Relaxed crystal structures

In2GeSe4 (C2/m), relaxed in r2SCAN+rVV10:
{"group": "C2/m", "cell": {"a": 14.169, "b": 3.993, "c": 6.787, "beta": 114.85}, "sites": [["In", "4i", 0.27, 0, 0.2872], ["Ge", "2a", 0, 0, 0], ["Se", "4i", 0.1206, 0, 0.4467], ["Se", "4i", 0.3637, 0, 0.0131]]}
